Relaxed point defects in ScGa15N16 (I-43m)

Each is one defect in a periodic cell, named by the atoms that it adds and removes. Nearby atoms may have rearranged, and its site needn't be the most stable one. Unless it was free, the lattice is the bulk crystal's, which may come from another functional.

Ga in place of one N atom (Ga61N63Sc4, charge +4), loosely relaxed in r2SCAN:
128
Lattice="-9.0431 -9.0431 0 -9.0431 0 -9.0431 0 -9.0431 -9.0431" pbc="T T T"
Sc -18 -18 -18.002
N -14.748 -14.749 -16.915
N -12.436 -12.437 -16.947
N -10.186 -10.187 -16.925
Ga -16.081 -16.083 -16.083
N -16.913 -14.752 -14.752
N -14.749 -16.914 -14.749
N -12.359 -14.742 -14.743
N -14.741 -12.36 -14.743
N -10.185 -12.443 -14.69
N -12.442 -10.186 -14.69
N -7.958 -10.207 -14.666
N -10.207 -7.958 -14.666
Ga -11.289 -11.29 -13.558
Sc -13.55 -13.549 -13.544
Ga -6.796 -11.341 -13.524
Ga -9.058 -9.058 -13.532
Ga -11.342 -6.797 -13.524
Ga -6.804 -6.806 -13.387
N -12.437 -16.948 -12.438
N -14.744 -14.745 -12.358
N -10.185 -14.69 -12.444
N -16.947 -12.438 -12.437
N -12.369 -12.37 -12.372
N -7.936 -12.446 -12.445
N -14.689 -10.187 -12.443
N -10.169 -10.17 -12.433
N -5.652 -10.174 -12.449
N -12.445 -7.938 -12.445
N -7.944 -7.944 -12.409
N -10.173 -5.653 -12.449
Ga -11.288 -13.557 -11.291
Ga -6.798 -13.525 -11.339
Ga -13.555 -11.289 -11.29
Ga -9.052 -11.316 -11.317
Ga -4.5 -11.282 -11.282
Ga -11.315 -9.053 -11.317
Ga -6.767 -9.063 -11.291
Ga -13.524 -6.8 -11.34
Ga -9.061 -6.767 -11.291
Ga -4.524 -6.807 -11.267
Ga -11.282 -4.5 -11.282
Ga -6.806 -4.525 -11.267
N -10.186 -16.928 -10.19
N -12.442 -14.689 -10.187
N -7.961 -14.668 -10.206
N -5.651 -12.451 -10.174
N -14.688 -12.443 -10.187
N -10.169 -12.432 -10.17
N -16.928 -10.187 -10.189
N -12.43 -10.17 -10.17
N -7.862 -10.239 -10.239
N -3.388 -10.16 -10.159
N -14.666 -7.963 -10.207
N -10.238 -7.863 -10.24
N -5.659 -7.924 -10.164
N -12.45 -5.652 -10.174
N -7.923 -5.66 -10.164
N -10.159 -3.389 -10.159
Ga -9.059 -13.533 -9.057
Ga -11.318 -11.319 -9.052
Ga -6.766 -11.292 -9.063
Ga -13.532 -9.06 -9.058
Ga -11.292 -6.766 -9.063
Ga -2.314 -6.788 -9.074
Ga -4.532 -4.533 -9.056
Ga -6.787 -2.315 -9.074
Sc -9.042 -9.041 -9.034
Ga -4.533 -9.044 -9.043
Ga -6.766 -6.767 -9.028
Ga -9.043 -4.533 -9.043
N -10.208 -14.668 -7.959
N -14.667 -10.209 -7.96
N -12.446 -12.447 -7.938
N -7.945 -12.41 -7.944
N -10.241 -10.243 -7.859
N -5.66 -10.165 -7.923
N -12.408 -7.946 -7.945
N -7.852 -7.852 -7.853
N -3.392 -7.924 -7.925
N -10.165 -5.661 -7.923
N -5.638 -5.639 -7.91
N -7.923 -3.393 -7.925
Ga -11.345 -13.525 -6.798
Ga -6.802 -13.386 -6.806
Ga -13.524 -11.344 -6.798
Ga -9.062 -11.294 -6.765
Ga -4.524 -11.268 -6.805
Ga -11.293 -9.063 -6.765
Ga -2.315 -9.072 -6.788
Ga -6.765 -9.028 -6.766
Ga -13.385 -6.804 -6.806
Ga -9.027 -6.766 -6.766
Ga -4.524 -6.803 -6.804
Ga -11.268 -4.525 -6.804
Ga -6.801 -4.525 -6.804
Ga -9.072 -2.316 -6.789
Ga -0.381 -6.578 -6.577
Ga -6.582 -0.379 -6.583
N -10.174 -12.452 -5.651
N -12.451 -10.175 -5.651
N -7.923 -10.165 -5.661
N -10.164 -7.924 -5.661
N -3.322 -5.714 -5.714
N -5.713 -3.322 -5.715
N -5.637 -7.909 -5.639
N -7.907 -5.638 -5.639
Ga -11.283 -11.284 -4.5
Ga -6.805 -11.267 -4.526
Ga -4.532 -9.056 -4.534
Ga -9.044 -9.045 -4.534
Ga -11.267 -6.806 -4.526
Ga -6.803 -6.804 -4.526
Ga -9.055 -4.533 -4.534
Sc -4.528 -4.528 -4.519
Ga -0.039 -4.464 -4.463
Ga -4.465 -0.038 -4.466
N -10.159 -10.16 -3.389
N -7.924 -7.925 -3.395
N -5.717 -5.719 -3.319
N -3.335 -3.335 -3.335
Ga -6.788 -9.074 -2.317
Ga -9.073 -6.79 -2.317
Ga -0.008 -2.256 -2.256
Ga -2.256 -0.009 -2.257
Ga -6.587 -6.588 -0.376
Ga -4.464 -4.466 -0.037
Ga -2.256 -2.257 -0.007

Ga in place of one N atom (Ga61N63Sc4, charge -2), loosely relaxed in r2SCAN:
128
Lattice="-9.0431 -9.0431 0 -9.0431 0 -9.0431 0 -9.0431 -9.0431" pbc="T T T"
Ga -11.28 -11.281 -18.069
N -17.017 -17.017 -16.873
Ga -14.692 -14.695 -16.863
N -12.354 -12.354 -16.936
N -10.217 -10.217 -16.872
Ga -9.049 -11.32 -15.795
Ga -11.32 -9.049 -15.795
Ga -6.77 -9.039 -15.795
Ga -9.038 -6.769 -15.795
N -12.227 -14.795 -14.68
N -10.166 -12.449 -14.682
N -14.794 -12.228 -14.682
N -12.449 -10.166 -14.682
N -7.928 -10.183 -14.676
N -10.183 -7.927 -14.676
N -14.69 -17.063 -14.59
N -17.06 -14.69 -14.591
Sc -13.63 -13.629 -13.717
Ga -9.049 -13.567 -13.556
Ga -11.314 -11.314 -13.571
Ga -6.806 -11.297 -13.551
Ga -9.059 -9.059 -13.556
Ga -13.567 -9.049 -13.555
Ga -11.297 -6.805 -13.551
Ga -6.812 -6.813 -13.581
N -12.439 -16.968 -12.432
N -14.76 -14.761 -12.394
N -10.17 -14.683 -12.434
N -7.915 -12.455 -12.436
N -16.968 -12.439 -12.433
N -12.428 -12.428 -12.433
N -14.683 -10.17 -12.434
N -10.189 -10.188 -12.432
N -5.65 -10.192 -12.425
N -12.455 -7.915 -12.436
N -7.937 -7.937 -12.423
N -10.192 -5.65 -12.425
Ga -9.076 -15.809 -11.331
Ga -11.315 -13.562 -11.318
Ga -6.801 -13.581 -11.252
Ga -13.562 -11.315 -11.318
Ga -9.05 -11.333 -11.316
Ga -4.505 -11.262 -11.295
Ga -15.809 -9.077 -11.331
Ga -6.782 -9.062 -11.32
Ga -11.333 -9.05 -11.316
Ga -2.279 -9.032 -11.309
Ga -13.581 -6.801 -11.252
Ga -9.062 -6.781 -11.321
Ga -4.537 -6.798 -11.304
Ga -11.262 -4.505 -11.295
Ga -6.798 -4.538 -11.304
Ga -9.032 -2.279 -11.309
N -10.254 -16.885 -10.24
N -12.458 -14.69 -10.181
N -8.004 -14.701 -10.219
N -14.69 -12.459 -10.182
N -10.193 -12.445 -10.175
N -5.641 -12.371 -10.249
N -16.885 -10.254 -10.24
N -12.445 -10.193 -10.175
N -7.874 -10.232 -10.234
N -3.377 -10.151 -10.156
N -14.701 -8.004 -10.219
N -10.232 -7.873 -10.234
N -5.66 -7.925 -10.169
N -7.925 -5.66 -10.169
N -12.373 -5.641 -10.248
N -10.151 -3.377 -10.156
Ga -11.324 -15.801 -9.051
Ga -15.801 -11.324 -9.052
Ga -9.042 -13.567 -9.035
Ga -11.332 -11.332 -9.044
Ga -6.771 -11.34 -9.049
Sc -9.061 -9.059 -9.028
Ga -13.567 -9.042 -9.035
Ga -4.527 -9.042 -9.042
Ga -11.342 -6.77 -9.048
Ga -6.773 -6.773 -9.038
Ga -9.042 -4.527 -9.042
Ga -4.528 -4.528 -9.044
N -10.173 -14.7 -7.913
N -12.454 -12.454 -7.903
N -8.019 -12.34 -7.923
N -10.254 -10.255 -7.858
N -14.701 -10.173 -7.913
N -5.665 -10.156 -7.931
N -12.339 -8.02 -7.922
N -7.857 -7.857 -7.852
N -3.391 -7.92 -7.919
N -10.156 -5.665 -7.931
N -5.648 -5.648 -7.906
N -7.92 -3.391 -7.919
Ga -11.291 -13.576 -6.789
Ga -13.576 -11.291 -6.79
Ga -4.541 -11.287 -6.803
Ga -6.773 -9.046 -6.761
Ga -9.046 -6.773 -6.761
Ga -4.519 -6.802 -6.789
Ga -11.288 -4.542 -6.803
Ga -6.802 -4.519 -6.789
Ga -6.954 -13.404 -6.655
Ga -9.093 -11.29 -6.75
Ga -11.29 -9.094 -6.749
Ga -13.404 -6.956 -6.652
N -3.345 -5.709 -5.697
N -5.71 -3.343 -5.698
N -10.195 -12.439 -5.624
N -12.439 -10.196 -5.624
N -7.949 -10.146 -5.643
N -10.146 -7.95 -5.644
N -5.651 -7.913 -5.635
N -7.913 -5.65 -5.635
Ga -11.285 -11.286 -4.5
Ga -6.824 -11.232 -4.481
Ga -9.044 -9.044 -4.505
Ga -11.231 -6.825 -4.48
Ga -6.804 -6.804 -4.497
Sc -4.525 -4.523 -4.483
Ga -0.048 -4.519 -4.476
Ga -4.518 -0.049 -4.475
N -10.163 -10.163 -3.372
N -7.932 -7.932 -3.379
N -5.72 -5.721 -3.316
N -3.318 -3.318 -3.325
Ga -6.897 -6.897 -0.078
Ga -4.409 -4.408 -0.091
Sc -0.036 -0.035 -0.026

Ga in place of one N atom (Ga61N63Sc4, charge +3, atomic moments summing to 0.7 μB), loosely relaxed in r2SCAN:
128
Lattice="-9.0431 -9.0431 0 -9.0431 0 -9.0431 0 -9.0431 -9.0431" pbc="T T T"
Ga -11.298 -11.297 -18.083
Sc -17.982 -17.972 -17.939
N -14.762 -14.762 -16.917
N -12.443 -12.443 -16.944
N -10.192 -10.191 -16.913
Ga -16.128 -16.136 -16.148
N -14.735 -16.926 -14.724
N -16.925 -14.732 -14.721
N -12.364 -14.748 -14.745
N -14.748 -12.365 -14.746
N -10.184 -12.448 -14.693
N -12.448 -10.187 -14.692
N -7.939 -10.204 -14.677
N -10.215 -7.941 -14.667
Ga -11.287 -11.289 -13.565
Ga -9.049 -9.046 -13.557
Sc -13.555 -13.554 -13.547
Ga -6.791 -11.326 -13.539
Ga -11.327 -6.79 -13.537
Ga -6.806 -6.803 -13.417
N -7.932 -12.441 -12.451
N -12.438 -7.936 -12.452
N -12.435 -16.953 -12.431
N -14.747 -14.748 -12.361
N -10.184 -14.691 -12.445
N -16.953 -12.434 -12.43
N -12.367 -12.37 -12.38
N -14.689 -10.187 -12.445
N -10.161 -10.165 -12.449
N -5.651 -10.177 -12.44
N -7.942 -7.941 -12.412
N -10.178 -5.648 -12.44
Ga -11.29 -13.556 -11.293
Ga -6.8 -13.518 -11.339
Ga -13.553 -11.291 -11.293
Ga -9.05 -11.31 -11.326
Ga -4.499 -11.277 -11.278
Ga -11.307 -9.052 -11.328
Ga -6.77 -9.06 -11.296
Ga -2.25 -9.043 -11.284
Ga -13.512 -6.802 -11.343
Ga -9.061 -6.768 -11.297
Ga -4.528 -6.807 -11.272
Ga -11.277 -4.497 -11.279
Ga -6.807 -4.527 -11.272
Ga -9.042 -2.247 -11.283
N -10.183 -16.918 -10.171
N -12.449 -14.686 -10.194
N -7.961 -14.662 -10.207
N -14.685 -12.449 -10.195
N -10.167 -12.425 -10.181
N -5.653 -12.448 -10.169
N -16.919 -10.179 -10.168
N -12.418 -10.171 -10.181
N -7.864 -10.238 -10.237
N -3.387 -10.158 -10.15
N -14.648 -7.967 -10.218
N -10.238 -7.863 -10.239
N -5.661 -7.924 -10.163
N -12.448 -5.651 -10.17
N -7.924 -5.661 -10.163
N -10.158 -3.385 -10.15
Ga -9.071 -13.532 -9.052
Ga -11.318 -11.324 -9.051
Ga -6.773 -11.296 -9.056
Ga -13.526 -9.072 -9.056
Ga -11.295 -6.771 -9.057
Ga -2.314 -6.769 -9.068
Ga -4.527 -4.528 -9.053
Ga -6.77 -2.313 -9.072
Sc -9.044 -9.042 -9.032
Ga -4.533 -9.04 -9.039
Ga -6.766 -6.765 -9.029
Ga -9.04 -4.531 -9.041
N -10.26 -14.614 -7.96
N -14.608 -10.262 -7.966
N -12.443 -12.447 -7.934
N -7.945 -12.413 -7.938
N -10.242 -10.243 -7.858
N -5.663 -10.164 -7.922
N -12.412 -7.945 -7.939
N -7.852 -7.852 -7.852
N -3.396 -7.918 -7.922
N -10.163 -5.662 -7.922
N -5.639 -5.639 -7.911
N -7.917 -3.395 -7.924
Ga -6.822 -13.418 -6.788
Ga -13.514 -11.35 -6.784
Ga -9.065 -11.3 -6.76
Ga -4.532 -11.272 -6.803
Ga -11.299 -9.066 -6.76
Ga -2.313 -9.063 -6.779
Ga -6.767 -9.028 -6.763
Ga -13.417 -6.821 -6.79
Ga -9.027 -6.767 -6.764
Ga -4.523 -6.796 -6.798
Ga -11.272 -4.531 -6.804
Ga -6.796 -4.523 -6.8
Ga -2.304 -4.477 -6.782
Ga -9.063 -2.311 -6.783
Ga -0.335 -6.642 -6.707
Ga -6.62 -0.341 -6.704
N -7.925 -10.164 -5.658
N -10.163 -7.925 -5.658
N -3.336 -5.707 -5.703
N -5.707 -3.332 -5.706
N -10.176 -12.445 -5.637
N -12.445 -10.175 -5.637
N -5.641 -7.908 -5.637
N -7.905 -5.641 -5.638
Ga -11.279 -11.28 -4.489
Ga -6.81 -11.274 -4.523
Ga -4.531 -9.054 -4.532
Ga -9.045 -9.046 -4.525
Ga -11.273 -6.81 -4.523
Ga -6.803 -6.805 -4.518
Ga -9.052 -4.533 -4.533
Sc -4.528 -4.525 -4.504
Ga -0.028 -4.487 -4.478
Ga -4.486 -0.029 -4.475
N -10.157 -10.156 -3.375
N -7.924 -7.926 -3.387
N -5.719 -5.721 -3.31
N -3.332 -3.33 -3.324
Ga -6.787 -9.08 -2.306
Ga -9.077 -6.791 -2.306
Ga -6.574 -6.59 -0.398
Ga -4.475 -4.474 -0.032

Ga in place of one N atom (Ga61N63Sc4, charge +1, atomic moments summing to 0.7 μB), loosely relaxed in r2SCAN:
128
Lattice="-9.0431 -9.0431 0 -9.0431 0 -9.0431 0 -9.0431 -9.0431" pbc="T T T"
Ga -11.298 -11.288 -18.059
Sc -17.957 -17.948 -17.93
N -14.766 -14.753 -16.939
N -12.45 -12.445 -16.948
N -10.19 -10.187 -16.895
Ga -16.312 -16.416 -16.467
N -12.387 -14.763 -14.761
N -14.761 -12.379 -14.757
N -14.724 -16.954 -14.699
N -10.189 -12.457 -14.696
N -12.448 -10.189 -14.695
N -16.987 -14.626 -14.614
N -7.932 -10.24 -14.649
N -10.225 -7.923 -14.646
Sc -13.572 -13.567 -13.558
Ga -11.289 -11.293 -13.568
Ga -13.561 -9.051 -13.574
Ga -9.045 -9.042 -13.571
Ga -6.784 -11.321 -13.53
Ga -4.508 -9.05 -13.53
Ga -11.305 -6.777 -13.54
Ga -6.832 -6.787 -13.51
N -10.192 -14.691 -12.459
N -7.926 -12.44 -12.454
N -14.679 -10.196 -12.461
N -12.419 -7.929 -12.466
N -12.434 -16.951 -12.424
N -14.76 -14.758 -12.372
N -16.956 -12.4 -12.396
N -12.371 -12.382 -12.389
N -10.16 -10.172 -12.449
N -5.644 -10.175 -12.425
N -7.939 -7.93 -12.424
N -10.192 -5.623 -12.413
Ga -15.804 -9.078 -11.353
Ga -13.487 -6.789 -11.357
Ga -11.289 -18.064 -11.273
Ga -11.291 -13.561 -11.296
Ga -6.787 -13.508 -11.337
Ga -18.071 -11.267 -11.259
Ga -13.55 -11.298 -11.3
Ga -9.047 -11.316 -11.328
Ga -4.499 -11.264 -11.256
Ga -11.307 -9.052 -11.334
Ga -6.778 -9.047 -11.307
Ga -9.06 -6.764 -11.31
Ga -4.537 -6.802 -11.28
Ga -11.278 -4.483 -11.251
Ga -6.808 -4.53 -11.282
N -7.953 -14.621 -10.261
N -14.576 -7.972 -10.297
N -10.181 -16.895 -10.175
N -12.449 -14.689 -10.192
N -14.678 -12.46 -10.198
N -10.165 -12.432 -10.183
N -5.646 -12.437 -10.163
N -16.89 -10.169 -10.164
N -12.411 -10.181 -10.188
N -7.865 -10.236 -10.234
N -10.238 -7.861 -10.236
N -5.663 -7.922 -10.157
N -7.927 -5.658 -10.159
N -12.447 -5.636 -10.163
N -3.379 -10.144 -10.136
N -10.152 -3.366 -10.132
Ga -15.795 -11.352 -9.069
Ga -11.315 -11.33 -9.052
Ga -13.534 -9.073 -9.064
Ga -11.313 -6.772 -9.053
Ga -11.337 -15.796 -9.049
Ga -13.561 -13.57 -9.049
Ga -9.061 -13.553 -9.047
Ga -4.522 -13.555 -9.041
Ga -6.78 -11.308 -9.044
Sc -9.048 -9.042 -9.033
Ga -4.529 -9.03 -9.028
Ga -6.766 -6.762 -9.027
Ga -9.038 -4.525 -9.034
N -14.563 -10.308 -7.966
N -10.255 -14.608 -7.936
N -12.428 -12.457 -7.929
N -7.942 -12.425 -7.926
N -10.243 -10.241 -7.855
N -5.665 -10.16 -7.919
N -12.427 -7.94 -7.934
N -3.391 -7.91 -7.914
N -10.165 -5.663 -7.922
N -5.637 -5.637 -7.907
N -7.911 -3.392 -7.919
N -7.853 -7.85 -7.849
Ga -11.323 -13.523 -6.773
Ga -6.847 -13.514 -6.774
Ga -13.492 -11.354 -6.777
Ga -9.065 -11.314 -6.757
Ga -4.54 -11.284 -6.799
Ga -11.316 -9.061 -6.762
Ga -6.766 -9.028 -6.759
Ga -2.293 -9.045 -6.761
Ga -13.511 -6.827 -6.8
Ga -9.031 -6.764 -6.761
Ga -4.514 -6.787 -6.789
Ga -11.29 -4.539 -6.803
Ga -6.788 -4.515 -6.792
Ga -9.06 -2.303 -6.771
Ga -0.235 -6.637 -6.685
Ga -6.63 -0.367 -6.731
N -7.927 -10.162 -5.656
N -10.165 -7.926 -5.659
N -3.336 -5.695 -5.694
N -5.695 -3.335 -5.697
N -10.191 -12.418 -5.614
N -12.44 -10.172 -5.621
N -5.637 -7.905 -5.635
N -7.904 -5.639 -5.637
Ga -11.277 -11.258 -4.47
Ga -6.809 -11.287 -4.528
Ga -9.041 -9.039 -4.52
Ga -11.291 -6.808 -4.533
Ga -6.792 -6.795 -4.514
Ga -9.052 -4.527 -4.53
Sc -4.504 -4.504 -4.494
Ga -0.027 -4.459 -4.451
N -10.148 -10.138 -3.357
N -7.915 -7.92 -3.389
N -5.701 -5.704 -3.325
N -3.323 -3.308 -3.299
Ga -9.072 -6.772 -2.306
Ga -6.637 -6.686 -0.437

Ga in place of one N atom (Ga61N63Sc4, charge -1, atomic moments summing to 0.8 μB), loosely relaxed in r2SCAN:
128
Lattice="-9.0431 -9.0431 0 -9.0431 0 -9.0431 0 -9.0431 -9.0431" pbc="T T T"
Ga -11.31 -11.31 -18.061
Sc -9.057 -9.056 -18.077
N -16.925 -16.925 -16.895
N -12.425 -12.426 -16.942
N -10.232 -10.233 -16.881
Ga -14.7 -14.699 -16.802
Ga -15.793 -18.072 -15.803
Ga -18.073 -15.794 -15.801
Ga -9.049 -11.325 -15.802
Ga -11.326 -9.051 -15.802
N -12.228 -14.795 -14.662
N -10.174 -12.45 -14.692
N -14.799 -12.233 -14.667
N -12.451 -10.176 -14.692
N -7.924 -10.167 -14.702
N -10.169 -7.926 -14.702
N -14.678 -17.048 -14.593
N -17.052 -14.68 -14.588
Sc -13.619 -13.618 -13.683
Ga -9.053 -13.568 -13.562
Ga -11.311 -11.311 -13.573
Ga -6.807 -11.286 -13.572
Ga -13.568 -9.054 -13.563
Ga -9.052 -9.052 -13.569
Ga -11.287 -6.807 -13.572
Ga -6.807 -6.807 -13.571
N -7.919 -12.441 -12.456
N -12.442 -7.92 -12.456
N -12.434 -16.975 -12.413
N -14.758 -14.759 -12.385
N -10.167 -14.682 -12.427
N -16.975 -12.434 -12.413
N -12.42 -12.419 -12.425
N -14.683 -10.167 -12.428
N -10.182 -10.182 -12.448
N -5.655 -10.195 -12.426
N -7.934 -7.935 -12.43
N -10.195 -5.656 -12.427
Ga -9.08 -15.814 -11.331
Ga -11.313 -13.561 -11.312
Ga -6.815 -13.568 -11.29
Ga -13.561 -11.312 -11.311
Ga -9.051 -11.326 -11.327
Ga -4.514 -11.264 -11.295
Ga -15.813 -9.079 -11.329
Ga -11.326 -9.051 -11.328
Ga -6.783 -9.059 -11.321
Ga -2.278 -9.047 -11.287
Ga -13.568 -6.815 -11.29
Ga -9.058 -6.783 -11.322
Ga -4.537 -6.8 -11.293
Ga -11.262 -4.514 -11.297
Ga -6.8 -4.537 -11.293
Ga -9.046 -2.278 -11.287
N -10.24 -16.897 -10.222
N -12.454 -14.69 -10.178
N -8.001 -14.68 -10.23
N -14.69 -12.454 -10.178
N -10.19 -12.436 -10.182
N -5.662 -12.388 -10.237
N -16.897 -10.24 -10.222
N -12.438 -10.188 -10.181
N -7.874 -10.233 -10.24
N -14.683 -7.996 -10.227
N -10.231 -7.875 -10.241
N -5.664 -7.928 -10.166
N -12.384 -5.663 -10.241
N -7.927 -5.665 -10.166
N -3.391 -10.168 -10.143
N -10.167 -3.391 -10.144
Ga -11.325 -15.802 -9.046
Ga -9.052 -13.552 -9.04
Ga -15.802 -11.325 -9.047
Ga -11.331 -11.33 -9.046
Ga -6.787 -11.327 -9.045
Sc -9.06 -9.059 -9.03
Ga -13.554 -9.049 -9.039
Ga -4.535 -9.043 -9.037
Ga -11.326 -6.788 -9.046
Ga -6.775 -6.775 -9.035
Ga -9.043 -4.535 -9.037
Ga -4.528 -4.528 -9.041
N -10.169 -14.694 -7.918
N -12.451 -12.451 -7.905
N -8.026 -12.335 -7.921
N -10.253 -10.253 -7.858
N -14.694 -10.168 -7.919
N -5.673 -10.161 -7.926
N -12.333 -8.025 -7.921
N -3.394 -7.922 -7.92
N -10.161 -5.673 -7.927
N -5.65 -5.65 -7.906
N -7.922 -3.395 -7.921
N -7.86 -7.86 -7.85
Ga -11.291 -13.572 -6.791
Ga -13.572 -11.291 -6.792
Ga -4.557 -11.287 -6.795
Ga -6.78 -9.046 -6.756
Ga -9.046 -6.78 -6.755
Ga -4.522 -6.804 -6.791
Ga -11.285 -4.556 -6.794
Ga -6.803 -4.522 -6.791
Ga -9.1 -11.285 -6.743
Ga -11.285 -9.101 -6.742
Ga -6.98 -13.368 -6.631
Ga -13.358 -6.97 -6.632
N -3.341 -5.712 -5.705
N -5.712 -3.34 -5.706
N -10.196 -12.44 -5.619
N -12.44 -10.196 -5.619
N -7.952 -10.149 -5.635
N -10.149 -7.952 -5.635
N -5.652 -7.916 -5.635
N -7.916 -5.652 -5.635
Ga -6.834 -11.23 -4.465
Ga -9.049 -9.049 -4.495
Ga -11.229 -6.834 -4.463
Ga -6.806 -6.806 -4.502
Sc -4.524 -4.523 -4.5
Ga -0.048 -4.512 -4.466
Ga -2.247 -2.247 -4.493
Ga -4.512 -0.047 -4.467
N -10.169 -10.169 -3.361
N -7.931 -7.931 -3.374
N -5.718 -5.719 -3.323
N -3.328 -3.328 -3.316
Ga -6.858 -6.85 -0.178
Ga -4.43 -4.438 -0.168
